Relaxed structures: amorphous SiO2/HfO2 with an oxide layer of 75% B and 25% Sc

Each slab has the added oxide between SiO2 below and HfO2 above. Learned potentials melted, quenched and relaxed it. DFT then relaxed only its middle, for up to 12 steps.

A slab (B6Hf24O108Sc2Si24), relaxed in r2SCAN:
164
Lattice="10.5 0 0 0 10.5 0 0 0 29" pbc="T T F"
O 6.786 10.088 5.383
O 1.712 0.873 5.512
O 9.535 0.22 5.589
O 4.285 0.281 5.577
O 4.627 8.132 5.643
O 7.779 2.079 5.943
O 3.583 2.873 5.935
O 4.343 5.45 5.89
O 2.183 6.984 5.958
Si 5.308 9.598 5.994
Si 8.001 0.454 6.121
Si 3.167 1.306 6.144
Si 0.483 0.132 6.323
O 9.868 6.897 6.268
Si 3.774 6.914 6.354
O 8.024 4.979 6.534
O 0.832 9.074 6.597
Si 4.42 4.039 6.718
Si 0.841 7.464 6.746
Si 7.532 3.424 6.867
O 5.934 3.531 6.925
Si 8.569 6.41 7.157
O 7.524 7.674 7.399
O 5.565 9.463 7.591
O 3.092 1.121 7.75
O 7.997 10.326 7.651
O 0.487 0.898 7.77
O 3.866 6.94 7.999
O 8.294 2.97 8.218
O 3.903 4.361 8.232
Si 7.041 9.083 8.153
O 1.005 6.893 8.27
Si 1.804 0.98 8.715
O 9.058 6.115 8.668
Si 3.947 5.738 9.105
Si 10.46 6.396 9.428
O 1.945 10.096 9.529
O 1.628 2.231 9.687
Si 8.164 2.612 9.794
O 6.808 9.1 9.774
O 5.27 6.112 9.983
O 8.728 1.135 10.204
O 0.443 5.043 10.183
O 2.864 5.639 10.24
O 6.651 3.048 10.299
O 10.353 7.553 10.54
O 4.205 9.304 10.635
Si 2.73 9.889 10.927
O 8.846 3.541 10.996
Si 5.778 9.259 11.029
Si 1.738 4.989 11.158
Si 1.714 2.06 11.296
O 7.278 5.572 11.413
Si 7.344 3.951 11.541
Si 5.843 6.291 11.485
Si 9.427 0.786 11.643
O 2.808 0.883 11.606
O 9.76 9.721 11.708
O 2.124 3.535 11.785
Si 0.24 8.453 11.826
O 1.822 8.886 11.797
O 0.298 1.603 11.883
O 5.969 7.885 11.928
O 6.029 0.061 11.978
O 1.68 5.986 12.397
O 5.027 5.723 12.772
O 8.417 1.107 12.854
O 6.716 3.511 12.935
O 10.498 7.701 13.236
Si 5.445 0.558 13.428
O 9.976 5.089 13.447
Si 0.623 6.233 13.592
O 4.546 1.872 13.656
O 4.633 9.67 13.896
B 8.03 1.109 14.143
Hf 5.08 3.971 14.093
Sc 5.122 7.368 14.334
O 6.724 0.747 14.486
B 9.1 4.867 14.47
O 2.438 10.422 14.534
B 3.44 9.58 14.631
O 8.083 5.63 14.839
O 0.616 2.2 14.91
O 3.126 3.635 14.873
O 1.397 6.102 14.967
B 9.838 2.466 15.106
O 8.816 1.501 15.172
Hf 2.554 1.755 15.318
O 9.322 3.749 15.326
O 4.543 5.728 15.268
O 3.44 8.397 15.376
O 6.16 3.516 15.644
O 6.322 7.857 15.691
Hf 2.756 5.222 16.142
O 4.318 1.084 16.383
Sc 7.78 4.744 16.631
B 2.939 8.371 16.724
Hf 6.241 1.762 16.769
B 6.279 7.428 16.978
O 1.969 1.754 17.221
O 2.619 7.111 17.177
O 2.739 9.499 17.39
O 7.072 0.114 17.489
O 1.223 4.966 17.536
O 7.331 6.664 17.496
O 7.522 2.992 17.705
O 3.542 3.993 17.727
O 5.218 7.661 17.796
O 9.104 4.959 18.17
Hf 3.569 0.629 18.272
Hf 1.487 3.214 18.544
O 5.214 1.989 18.622
Hf 1.589 6.544 18.912
O 10.31 2.528 19.121
O 10.331 7.284 19.093
Hf 8.493 6.605 19.217
O 4.845 9.835 19.273
Hf 8.552 3.269 19.398
Hf 6.748 10.312 19.355
Hf 4.311 3.699 19.509
O 4.986 5.538 19.569
O 2.756 1.966 19.68
Hf 4.796 7.509 19.729
O 2.822 7.908 19.737
O 2.241 4.818 19.932
O 7.213 8.352 19.868
O 7.577 1.532 20.02
O 7.636 5.002 20.092
O 3.728 3.28 21.623
O 8.979 3.276 21.619
O 3.729 6.778 21.622
O 8.978 6.774 21.62
O 3.728 10.277 21.622
O 8.978 10.274 21.62
O 1.2 3.276 21.818
O 6.451 3.275 21.817
O 1.201 6.777 21.817
O 6.449 6.775 21.815
O 1.2 10.277 21.818
O 6.449 10.275 21.815
Hf 2.313 1.527 22.106
Hf 7.563 1.525 22.102
Hf 2.313 5.029 22.106
Hf 7.564 5.025 22.102
Hf 2.314 8.527 22.105
Hf 7.563 8.526 22.103
Hf 4.978 3.275 23.207
Hf 10.226 3.275 23.206
Hf 4.977 6.775 23.206
Hf 10.226 6.775 23.205
Hf 4.977 10.275 23.207
Hf 10.227 10.274 23.206
O 0.871 1.525 23.63
O 3.679 1.529 23.58
O 6.122 1.525 23.628
O 8.929 1.528 23.577
O 0.87 5.026 23.628
O 3.679 5.032 23.582
O 6.122 5.024 23.628
O 8.929 5.027 23.578
O 0.871 8.526 23.63
O 3.68 8.528 23.581
O 6.122 8.525 23.626
O 8.929 8.526 23.578

A slab (B6Hf24O108Sc2Si24), relaxed in r2SCAN:
164
Lattice="10.5 0 0 0 10.5 0 0 0 29" pbc="T T F"
O 10.209 9.089 5.437
O 7.659 10.104 5.428
O 9.969 1.146 5.525
O 5.818 1.536 5.542
O 5.078 9.391 5.502
O 4.571 6.675 5.619
O 2.568 8.235 5.638
O 1.618 2.688 5.788
Si 6.171 0 6.003
O 4.926 4.071 5.989
O 2.42 5.132 6.029
Si 9.177 10.267 5.958
Si 4.148 8.184 6.092
O 7.561 3.459 6.177
Si 1.2 8.951 6.152
O 1.77 10.483 6.163
Si 0.911 1.338 6.294
Si 6.017 2.934 6.382
Si 4.015 5.354 6.407
Si 1.333 4.062 6.622
O 10.188 4.301 6.629
Si 8.727 3.839 7.266
O 0.701 8.116 7.456
O 6.209 0.022 7.634
O 9.097 10.41 7.598
O 4.386 8.223 7.714
O 0.667 1.459 7.893
O 5.759 2.565 7.952
O 4.184 5.686 8.015
O 1.819 3.884 8.144
O 8.077 5.046 8.127
O 8.884 2.545 8.24
Si 9.695 1.157 8.484
Si 5.887 1.155 8.743
Si 4.749 7.035 8.775
O 6.361 6.863 8.985
Si 0.97 7.788 8.991
O 1.633 6.319 9.057
Si 7.247 5.561 9.436
O 2.096 8.879 9.442
O 4.519 0.795 9.533
Si 1.606 4.766 9.489
O 7.04 1.229 9.87
O 9.875 0.711 10.027
O 10.25 7.918 10.021
O 6.118 4.618 10.162
O 4.101 7.384 10.226
O 0.209 4.625 10.331
O 2.79 4.307 10.458
O 8.373 5.715 10.596
Si 2.966 8.434 10.736
Si 4.174 0.66 11.117
Si 9.691 5.29 11.419
Si 6.963 1.336 11.499
O 3.13 1.826 11.49
O 3.573 9.716 11.458
Si 9.778 0.46 11.628
Si 0.232 8.002 11.596
Si 6.036 4.239 11.742
O 1.849 7.786 11.732
Si 3.055 3.417 11.777
O 6.987 2.901 11.918
O 5.543 0.75 11.978
O 8.222 0.521 12.053
O 10.301 9.478 12.102
O 4.525 3.913 12.245
O 10.116 6.645 12.237
O 0.097 1.63 12.384
O 9.613 4.134 12.622
O 1.79 3.637 12.772
O 6.78 5.207 12.775
Si 0.323 3.042 13.155
Hf 7.654 4.088 14.208
O 7.72 2.113 14.337
O 0.134 2.937 14.727
B 8.041 1.242 15.329
O 6.161 4.426 15.342
O 7.948 10.399 15.298
O 3.888 2.272 15.433
O 8.918 4.761 15.645
O 9.636 7.059 15.579
O 4.67 10.445 15.644
B 4.749 1.277 15.809
B 9.835 5.802 15.957
Sc 9.074 8.905 16.006
O 0.165 9.946 16.323
O 8.536 1.866 16.527
Hf 4.735 3.775 16.475
O 5.817 1.826 16.59
O 3.419 5.287 16.552
Hf 10.209 3.202 16.673
O 0.354 5.248 16.724
O 1.025 1.631 16.965
B 0.756 0.288 17.15
O 7.362 8.37 17.112
Sc 5.575 9.489 17.065
Hf 2.343 5.273 18.122
O 4.456 8.101 18.118
Hf 7.162 2.066 18.162
O 6.04 3.752 18.239
B 7.916 7.735 18.171
O 3.503 3.357 18.283
O 1.033 3.639 18.378
O 1.583 7.162 18.446
O 1.228 10.414 18.406
O 3.71 0.166 18.473
O 6.465 0.173 18.465
O 9.203 7.93 18.529
O 8.986 3.002 18.642
Hf 2.273 1.791 18.869
O 7.104 6.808 18.854
Hf 2.554 8.921 18.897
O 3.906 5.566 19.597
B 7.568 5.819 19.737
Hf 4.854 3.653 19.915
O 8.87 5.53 19.929
Hf 0.043 7.173 19.886
Hf 5.105 7.344 19.92
Hf 5.101 0.181 20.014
Hf 10.275 3.715 20
O 6.356 2.029 20.245
O 3.789 1.92 20.29
O 0.968 5.387 20.338
O 1.004 2.113 20.39
O 6.463 5.354 20.434
O 1.12 8.727 20.41
O 3.78 8.871 20.433
O 6.304 8.918 20.446
O 5.129 0.179 22.077
O 10.379 0.18 22.076
O 5.126 3.678 22.077
O 10.376 3.675 22.073
O 5.129 7.176 22.076
O 10.381 7.178 22.075
O 2.407 0.177 22.273
O 7.656 0.177 22.279
O 2.404 3.677 22.275
O 7.655 3.676 22.272
O 2.408 7.175 22.273
O 7.657 7.177 22.27
Hf 1.294 1.926 22.558
Hf 6.544 1.927 22.562
Hf 1.294 5.427 22.559
Hf 6.543 5.426 22.559
Hf 1.296 8.926 22.559
Hf 6.545 8.926 22.561
Hf 3.881 0.177 23.662
Hf 9.133 0.175 23.664
Hf 3.879 3.676 23.664
Hf 9.131 3.675 23.66
Hf 3.881 7.175 23.663
Hf 9.13 7.175 23.66
O 5.177 1.928 24.035
O 10.429 1.927 24.032
O 5.177 5.425 24.033
O 10.426 5.426 24.03
O 5.178 8.925 24.033
O 10.428 8.928 24.031
O 2.736 1.927 24.086
O 7.987 1.928 24.088
O 2.735 5.427 24.088
O 7.985 5.426 24.083
O 2.737 8.927 24.085
O 7.987 8.924 24.087

A slab (B6Hf24O108Sc2Si24), relaxed in r2SCAN:
164
Lattice="10.5 0 0 0 10.5 0 0 0 29" pbc="T T F"
O 7.376 3.233 5.143
O 6.539 0.26 5.551
Si 7.037 1.801 5.928
O 9.09 5.178 6.043
O 6.461 5.6 6.097
Si 7.638 4.477 6.184
O 8.537 1.467 6.456
O 10.352 9.984 6.512
O 4.227 7.091 6.557
O 6.605 8.215 6.615
O 0.634 2.072 6.736
O 5.668 2.308 6.668
O 10.481 7.232 6.771
Si 6.073 9.755 6.767
Si 5.798 6.813 6.926
O 4.453 9.65 6.904
Si 9.944 0.983 7.042
O 2.06 8.692 7.038
O 3.15 3.108 7.133
O 0.946 4.693 7.145
Si 10.15 5.696 7.168
Si 0.469 8.68 7.288
Si 3.575 8.362 7.374
Si 1.544 3.213 7.474
O 7.687 3.846 7.682
Si 4.573 2.698 7.794
O 6.627 10.364 8.183
O 5.784 6.479 8.533
O 9.738 0.863 8.643
O 4.537 1.378 8.749
O 5.279 3.87 8.708
O 9.519 5.755 8.661
O 0.088 8.867 8.87
O 3.736 7.984 8.963
O 1.504 2.949 9.061
Si 6.876 3.673 9.066
Si 5.978 0.838 9.315
O 6.973 2.115 9.515
Si 0.209 1.914 9.576
Si 4.993 7.262 9.705
O 9.65 3.111 9.881
Si 9.302 4.715 9.891
O 7.665 4.65 10.113
Si 0.023 9.61 10.341
O 0.731 0.652 10.474
O 6.144 8.123 10.528
O 5.626 0.286 10.775
O 10.433 5.317 10.907
O 9.026 9.598 11.047
O 4.408 6.677 11.153
O 0.614 8.782 11.674
Si 5.41 7.736 11.952
O 0.804 3.041 12.226
Si 0.157 4.564 12.299
Si 5.715 10.481 12.349
Si 9.706 9.142 12.525
O 4.828 9.107 12.599
O 9.113 4.351 12.707
O 7.18 10.346 12.899
O 6.304 7.043 13.102
O 5.045 1.171 13.255
O 3.222 2.985 13.3
O 1.089 5.358 13.327
Si 1.704 2.427 13.403
O 1.882 0.803 13.545
O 9.049 7.904 13.453
O 9.846 10.366 13.554
B 8.793 3.894 13.929
O 8.002 2.789 14.126
Si 4.251 2.132 14.208
B 6.259 6.449 14.303
Sc 8.22 0.554 14.37
O 5.384 5.404 14.502
B 1.518 5.82 14.515
B 2.451 0.326 14.677
O 1.512 7.166 14.715
O 1.195 2.88 14.885
Si 8.459 7.963 14.986
O 9.243 4.505 15.062
O 4.957 3.169 15.198
O 2.182 9.638 15.224
O 3.405 1.166 15.343
B 5.6 4.345 15.329
O 7.123 6.857 15.318
O 7.879 9.363 15.432
O 2.002 5.004 15.543
B 1.744 3.673 15.837
Si 2.154 8.158 15.806
O 6.924 1.467 15.943
O 9.526 7.342 16.057
O 9.642 1.77 16.196
Hf 8.252 3.146 16.163
O 6.555 4.437 16.308
O 3.585 7.553 16.259
O 2.064 3.158 17.101
O 1.361 8.127 17.274
O 8.672 4.959 17.62
Hf 6.666 6.068 17.624
O 4.743 10.334 17.639
Hf 6.622 0.827 17.679
O 4.666 5.14 17.711
O 1.47 0.352 17.829
Hf 10.07 6.643 17.776
O 8.437 10.307 17.845
Sc 10.029 1.132 17.932
Hf 3.241 1.356 17.858
O 1.377 5.636 17.962
Hf 3.24 6.579 17.95
O 5.176 2.256 18.239
O 7.882 2.384 18.288
O 8.051 7.338 18.409
O 5.372 7.467 18.381
O 10.356 2.785 19.094
Hf 1.439 4.024 19.173
Hf 1.41 9.293 19.151
Hf 4.741 3.897 19.272
Hf 8.64 3.905 19.331
O 10.315 7.997 19.263
Hf 8.54 9.073 19.327
Hf 4.77 9.151 19.268
O 3.001 2.7 19.385
O 3.023 8.013 19.352
O 6.666 4.907 19.515
O 3.186 0.027 19.707
O 6.617 10.098 19.691
O 3.178 5.223 19.78
O 10.155 5.242 19.79
O 10.168 10.425 19.785
O 1.411 4.008 21.4
O 4.905 4.009 21.398
O 8.408 4.014 21.394
O 1.406 9.26 21.396
O 4.914 9.261 21.395
O 8.404 9.262 21.397
O 1.407 1.285 21.596
O 4.91 1.285 21.59
O 8.408 1.29 21.581
O 1.411 6.534 21.592
O 4.908 6.536 21.588
O 8.408 6.537 21.589
Hf 3.157 0.172 21.88
Hf 6.66 0.169 21.879
Hf 10.155 0.172 21.88
Hf 3.159 5.42 21.884
Hf 6.657 5.421 21.879
Hf 10.158 5.423 21.88
Hf 1.408 2.758 22.984
Hf 4.91 2.754 22.981
Hf 8.408 2.756 22.976
Hf 1.408 8.006 22.98
Hf 4.91 8.006 22.979
Hf 8.407 8.006 22.981
O 6.656 4.047 23.35
O 3.158 9.299 23.348
O 3.16 1.607 23.407
O 6.662 1.605 23.404
O 10.153 1.608 23.407
O 3.157 4.048 23.358
O 10.156 4.05 23.351
O 3.16 6.858 23.407
O 6.657 6.855 23.406
O 10.158 6.858 23.405
O 6.657 9.298 23.355
O 10.153 9.299 23.352

A slab (B6Hf24O108Sc2Si24), relaxed in r2SCAN:
164
Lattice="10.5 0 0 0 10.5 0 0 0 29" pbc="T T F"
O 6.931 1.698 5.351
O 6.355 4.455 5.58
O 7.755 9.486 5.575
O 8.863 3.273 5.7
O 6.727 7.056 5.85
O 9.401 7.14 5.938
Si 7.271 3.165 5.995
Si 6.895 0.259 6.152
O 0.881 2.665 6.188
Si 8.002 7.991 6.237
O 5.298 10.439 6.154
O 4.234 6.1 6.265
Si 5.842 5.8 6.396
O 1.516 6.285 6.404
O 3.029 1.208 6.772
Si 10.006 3.238 6.837
O 3.01 3.944 6.795
Si 10.464 6.344 6.944
Si 2.876 5.554 6.989
Si 2.219 2.569 7.107
O 10.113 4.796 7.283
Si 4.367 0.51 7.358
O 7.133 3.147 7.607
O 7.339 0.576 7.711
O 8.03 8.326 7.821
O 6.109 5.636 7.983
O 9.803 2.257 8.155
O 5.075 1.674 8.261
O 4.183 9.731 8.32
O 10.271 7.116 8.368
Si 6.678 1.872 8.478
O 2.779 5.827 8.588
O 1.797 2.549 8.687
Si 8.895 7.682 9.026
Si 0.378 2.259 9.383
Si 6.419 6.274 9.449
O 5.529 7.633 9.428
O 8.02 6.476 9.572
Si 4.364 8.744 9.575
O 2.923 8.059 9.861
Si 2.57 6.5 10.037
O 6.871 1.875 10.066
O 0.412 0.847 10.167
O 9.163 8.77 10.193
O 0.253 3.439 10.49
O 6.292 5.398 10.819
O 4.762 3.277 10.898
O 3.688 5.738 10.878
O 1.23 6.374 10.946
O 4.738 9.61 10.865
Si 5.993 2.323 11.371
O 2.506 0.274 11.71
Si 0.909 0.561 11.694
Si 3.918 4.391 11.712
Si 9.331 8.753 11.806
Si 0.889 3.462 11.995
Si 4.064 10.435 12.049
O 2.481 3.764 12.101
O 5.14 1.187 12.212
O 9.662 7.217 12.232
O 0.003 9.815 12.222
O 7.097 2.942 12.338
Si 6.27 5.699 12.428
Si 0.476 6.296 12.389
O 6.287 7.339 12.514
O 0.653 1.942 12.55
O 7.966 9.041 12.646
O 0.141 4.725 12.713
O 4.86 4.976 12.918
B 7.189 8.062 13.254
O 7.366 5.268 13.543
O 4.191 9.828 13.521
O 1.27 6.966 13.656
Hf 7.654 3.134 14.225
O 6.821 1.459 14.61
O 7.304 7.817 14.596
Hf 5.041 0.71 14.707
O 4.202 2.479 14.749
B 0.72 7.443 14.825
O 9.35 2.238 14.901
O 6.012 3.983 15.225
B 4.668 3.623 15.31
O 10.012 6.839 15.297
O 1.213 8.465 15.54
B 9.944 1.272 15.608
Sc 6.727 5.989 15.57
O 9.53 10.418 15.744
O 0.502 4.432 15.85
O 8.33 4.793 16.006
O 3.871 4.408 16.098
O 6.281 9.842 16.072
Si 9.841 5.479 16.157
Sc 8.077 8.928 16.178
O 0.588 1.436 16.41
O 4.086 10.469 16.376
B 5.103 9.648 16.724
Hf 0.695 9.768 16.978
O 7.403 7.324 17.203
Hf 0.869 3.495 17.543
O 5.95 5.346 17.486
O 9.684 8.676 17.643
O 2.627 2.535 17.727
O 9.877 5.673 17.787
O 4.987 8.726 17.753
O 5.901 2.821 17.86
O 9.321 2.914 17.853
Hf 4.102 4.174 18.044
Hf 7.581 4.1 18.071
O 2.542 8.781 18.151
O 2.088 5.096 18.264
B 3.875 9.146 18.667
O 0.641 0.325 18.848
O 7.666 0.461 18.814
Hf 6.069 6.943 18.914
Hf 9.218 7.191 19.024
O 4.091 0.073 19.098
Hf 5.954 1.397 19.248
Hf 9.357 1.455 19.236
O 4.286 5.812 19.229
Hf 2.448 6.894 19.202
Hf 2.43 1.357 19.297
O 7.684 5.618 19.331
O 0.718 2.755 19.644
O 4.13 2.712 19.722
O 7.61 2.81 19.739
O 0.611 7.613 19.695
O 4.126 8.191 19.745
O 7.573 8.162 19.714
O 2.393 1.621 21.333
O 5.896 1.622 21.332
O 9.391 1.615 21.33
O 2.387 6.87 21.331
O 5.894 6.872 21.328
O 9.396 6.865 21.329
O 2.394 4.146 21.521
O 5.893 4.148 21.519
O 9.393 4.141 21.525
O 2.393 9.396 21.522
O 5.893 9.398 21.52
O 9.395 9.393 21.521
Hf 0.643 3.027 21.814
Hf 4.143 3.031 21.814
Hf 7.642 3.028 21.815
Hf 0.642 8.276 21.815
Hf 4.141 8.282 21.811
Hf 7.642 8.279 21.809
Hf 2.393 0.363 22.914
Hf 5.894 0.364 22.913
Hf 9.393 0.361 22.913
Hf 2.393 5.614 22.913
Hf 5.893 5.615 22.91
Hf 9.393 5.613 22.913
O 0.641 1.653 23.285
O 4.143 1.655 23.284
O 7.643 1.655 23.289
O 0.644 4.462 23.339
O 4.144 4.465 23.339
O 7.64 4.465 23.339
O 0.64 6.903 23.29
O 4.141 6.906 23.281
O 7.642 6.906 23.281
O 0.644 9.712 23.341
O 4.144 9.714 23.341
O 7.642 9.713 23.336

A slab (B6Hf24O108Sc2Si24), relaxed in r2SCAN:
164
Lattice="10.5 0 0 0 10.5 0 0 0 29" pbc="T T F"
O 0.493 5.216 5.383
O 2.573 7.153 5.571
O 10.473 7.84 5.826
O 10.097 2.412 5.986
Si 1.056 6.641 6.008
O 5.292 7.533 6.09
O 3.752 9.564 6.123
O 7.954 8.522 6.236
Si 0.107 3.94 6.375
Si 3.743 7.962 6.423
O 7.368 5.939 6.451
O 5.491 1.182 6.589
Si 6.806 7.455 6.706
O 10.063 10.273 6.713
Si 9.496 8.738 6.778
O 2.925 1.389 6.862
Si 4.159 0.345 7.015
O 8.011 1.134 7.123
Si 9.605 1.288 7.095
O 1.523 3.655 7.079
O 6.892 3.44 7.243
O 9.396 4.462 7.313
Si 6.64 1.864 7.52
Si 7.82 4.749 7.476
O 1.114 6.364 7.6
Si 2.595 2.684 7.752
O 3.295 7.754 7.987
O 3.906 3.559 8.072
O 6.683 7.696 8.318
O 9.544 8.254 8.339
O 5.128 5.672 8.54
O 10.08 1.79 8.589
O 4.412 10.347 8.551
Si 2.109 6.927 8.732
O 7.615 5.301 8.994
O 6.284 1.548 9.086
O 2.072 2.208 9.189
Si 4.027 4.717 9.193
Si 6.416 6.373 9.202
O 2.725 5.624 9.493
O 1.244 7.841 9.724
Si 0.538 2.143 9.836
Si 10.143 8.098 9.852
B 7.182 1.764 10.115
Si 4.296 10.403 10.193
O 8.113 0.893 10.534
O 4.463 4.007 10.597
O 9.851 9.463 10.632
O 6.893 2.944 10.735
O 10.255 3.317 10.687
O 6.315 6.831 10.734
O 5.186 9.166 10.653
O 9.508 6.925 10.821
O 0.702 1.003 10.927
O 4.821 1.285 10.897
O 2.867 10.19 10.934
Si 5.334 2.784 11.174
Si 6.165 8.258 11.518
Si 8.683 10.187 11.464
O 7.55 9.076 11.665
Si 1.98 0.678 11.877
O 2.775 2.008 12.306
Si 9.839 3.5 12.276
Si 9.885 6.62 12.383
O 10.214 5.037 12.619
O 0.757 7.455 12.675
O 5.568 2.837 12.816
O 8.327 3.174 12.816
O 9.157 0.249 12.912
O 5.705 7.896 12.993
O 1.261 0.102 13.246
O 0.191 2.469 13.175
Si 6.945 3.46 13.612
O 6.708 5.015 13.637
O 8.759 6.868 13.575
Si 10.418 0.94 13.689
Sc 3.807 2.401 13.882
B 1.373 7.581 13.914
O 2.66 7.944 14.132
Hf 6.669 6.865 14.351
O 4.087 0.814 14.91
O 3.949 4.025 14.899
O 0.636 7.236 15.018
O 6.856 2.688 15.052
O 4.769 6.303 15.171
O 10.198 1.091 15.291
B 3.844 5.247 15.381
Hf 9.639 6.004 15.447
O 7.198 8.485 15.49
O 10.281 4.163 15.561
Hf 3.356 7.691 15.998
B 4.033 0.324 16.148
O 2.762 5.687 16.14
O 7.679 5.945 16.071
O 3.267 9.725 16.489
Hf 10.374 2.566 16.671
Hf 6.557 2.307 16.955
Hf 8.016 9.261 17.046
O 4.785 0.97 17.16
O 1.866 3.326 17.182
O 7.448 0.597 17.314
O 10.234 6.392 17.298
O 9.933 9.038 17.343
O 8.446 3.035 17.544
O 4.966 7.391 17.525
O 5.725 4.141 17.557
O 2.24 7.6 17.748
O 1.223 1.219 17.833
Hf 1.423 5.365 17.903
Hf 6.689 6.083 17.872
B 2.112 2.26 18.03
Sc 1.367 9.586 17.973
O 10.349 3.877 18.404
B 8.988 4.076 18.364
O 7.795 7.769 18.413
O 8.276 5.131 18.781
O 3.104 2.305 18.956
O 3.138 5.453 18.988
Hf 9.787 7.478 19.073
Hf 4.53 0.396 19.21
Hf 4.518 3.989 19.206
Hf 3.921 7.643 19.201
O 3.041 9.551 19.209
O 5.638 2.201 19.514
O 5.607 5.785 19.616
O 0.605 6.053 19.624
O 0.436 9.01 19.625
O 5.518 9.224 19.566
O 4.452 0.499 21.262
O 9.702 0.496 21.258
O 4.452 4.003 21.265
O 9.704 3.997 21.254
O 4.451 7.499 21.265
O 9.701 7.496 21.255
O 6.982 0.495 21.448
O 6.982 3.995 21.45
O 1.732 0.495 21.462
O 1.733 3.994 21.459
O 1.732 7.497 21.46
O 6.979 7.493 21.456
Hf 0.619 2.245 21.744
Hf 5.867 2.245 21.74
Hf 0.62 5.745 21.74
Hf 5.865 5.743 21.747
Hf 0.618 9.245 21.743
Hf 5.867 9.245 21.742
Hf 3.206 0.495 22.85
Hf 8.453 0.493 22.84
Hf 8.455 3.993 22.839
Hf 8.456 7.492 22.841
Hf 3.204 3.995 22.851
Hf 3.204 7.495 22.852
O 4.502 2.249 23.216
O 9.75 2.248 23.214
O 4.502 5.746 23.226
O 9.751 5.743 23.211
O 4.504 9.248 23.221
O 9.751 9.242 23.215
O 2.059 2.246 23.276
O 7.309 2.243 23.263
O 2.059 5.746 23.271
O 7.309 5.741 23.269
O 2.061 9.246 23.275
O 7.31 9.246 23.264

A slab (B6Hf24O108Sc2Si24), relaxed in r2SCAN:
164
Lattice="10.5 0 0 0 10.5 0 0 0 29" pbc="T T F"
O 1.396 0.926 5.415
O 4.021 1.155 5.457
O 2.792 8.955 5.462
O 6.609 2.054 5.611
O 0.823 3.657 5.721
Si 2.76 0.124 5.875
O 9.337 1.757 5.862
O 4.261 6.503 5.912
O 4.731 3.863 5.985
Si 0.438 2.083 6.105
Si 5.057 2.26 6.143
O 1.676 6.366 6.309
Si 2.963 7.455 6.293
O 9.622 5.495 6.522
Si 7.914 2.068 6.616
Si 0.707 5.04 6.659
Si 5.08 5.308 6.71
O 6.716 5.609 6.723
O 8.079 3.522 7.32
Si 8.201 5.135 7.292
O 2.84 0.066 7.494
O 0.707 1.94 7.687
O 7.493 1.018 7.806
O 5.08 1.998 7.756
O 3.342 8.028 7.77
O 5.368 9.921 8.069
O 1.086 4.467 8.171
O 4.499 5.243 8.239
Si 3.788 9.513 8.263
Si 6.01 0.874 8.485
O 8.447 5.785 8.749
Si 0.792 3.009 8.89
O 9.836 2.904 9.678
Si 4.562 5.543 9.813
O 3.26 9.644 9.752
O 1.978 2.511 9.887
O 4.542 7.151 10.005
O 6.178 1.047 10.079
Si 8.931 6.549 10.12
O 9.032 8.165 10.097
O 3.355 4.851 10.628
O 5.871 4.984 10.607
O 10.448 6.213 10.623
O 8.465 10.463 10.83
O 6.006 9.121 10.87
O 0.808 9.348 10.922
Si 9.624 9.311 11.117
Si 2.438 9.59 11.12
Si 6.829 0.011 11.181
Si 9.872 2.711 11.29
Si 4.882 8.053 11.309
Si 1.977 1.934 11.42
O 7.989 6.102 11.367
O 0.418 1.528 11.677
O 2.724 0.555 11.757
O 0.228 3.984 11.753
Si 6.523 5.722 11.909
Si 0.344 5.543 12.028
O 3.44 8.564 11.957
Si 3.022 4.614 12.196
O 8.665 2.553 12.344
O 5.652 7.042 12.333
O 2.63 3.051 12.389
O 1.879 5.734 12.496
O 6.499 0.341 12.706
O 9.466 9.1 12.716
O 6.51 4.798 13.268
O 4.154 4.874 13.306
O 9.888 5.869 13.289
B 9.261 2.299 13.605
B 5.329 4.545 13.936
O 9.437 1.031 14.029
Si 9.308 9.913 14.123
O 9.778 3.348 14.319
Si 9.97 4.93 14.613
Sc 6.175 10.278 14.569
O 7.969 9.58 14.912
O 0.044 9.3 15.015
O 4.078 1.025 15.173
O 5.265 4.034 15.21
O 0.895 5.258 15.306
O 1.731 0.404 15.353
B 1.293 9.604 15.449
B 2.77 1.238 15.544
O 6.514 1.527 15.629
O 8.76 5.332 15.598
O 5.426 8.941 15.871
O 2.027 8.613 16.061
O 2.656 2.462 16.232
Hf 4.81 2.516 16.358
Sc 1.915 6.459 16.353
O 8.534 2.353 16.627
B 7.312 1.872 16.683
B 8.187 5.897 16.671
O 8.111 7.216 16.937
O 3.054 5.158 17.535
O 7.719 5.002 17.661
O 0.506 7.337 17.713
Hf 5.306 8.905 17.722
O 3.659 7.576 17.791
O 6.571 1.882 17.895
O 0.361 2.242 17.87
O 3.662 10.187 17.902
O 0.334 4.719 17.969
Hf 9.119 8.608 18
O 7.345 9.656 17.978
O 0.259 9.909 17.956
Hf 2.045 3.394 18.126
Hf 9.227 3.462 18.136
Hf 2.041 8.798 18.238
O 4.059 2.574 18.325
O 5.802 7.326 19.018
Hf 3.78 6.089 19.262
Hf 7.372 0.62 19.385
Hf 0.244 0.881 19.381
Hf 7.217 6.008 19.429
Hf 0.337 6.117 19.425
Hf 3.676 0.945 19.464
O 8.926 1.984 19.486
O 9.02 7.266 19.465
O 1.973 2.044 19.688
O 2.062 7.304 19.692
O 5.497 10.36 19.814
O 2.12 4.75 19.862
O 9.034 4.724 19.884
O 5.521 4.91 19.853
O 9.053 9.975 19.854
O 2.03 10.068 19.881
O 0.285 0.713 21.524
O 3.794 0.713 21.526
O 7.284 0.713 21.527
O 0.289 5.964 21.524
O 3.793 5.962 21.525
O 7.287 5.964 21.525
O 0.289 3.433 21.713
O 3.791 3.432 21.715
O 7.293 3.433 21.717
O 0.285 8.684 21.727
O 3.788 8.683 21.724
O 7.283 8.682 21.726
Hf 2.04 4.547 22.002
Hf 5.541 4.55 22.002
Hf 9.04 4.548 22.003
Hf 2.036 9.795 22.009
Hf 5.536 9.8 22.014
Hf 9.033 9.796 22.011
Hf 0.287 1.96 23.107
Hf 3.789 1.961 23.109
Hf 7.289 1.962 23.111
Hf 0.285 7.207 23.114
Hf 3.787 7.208 23.113
Hf 7.283 7.207 23.115
O 2.037 0.661 23.48
O 5.537 0.665 23.49
O 9.034 0.662 23.483
O 2.038 3.103 23.527
O 5.539 3.108 23.528
O 9.041 3.106 23.533
O 2.036 5.908 23.48
O 5.538 5.91 23.484
O 9.037 5.91 23.482
O 2.037 8.351 23.536
O 5.534 8.354 23.543
O 9.033 8.352 23.538
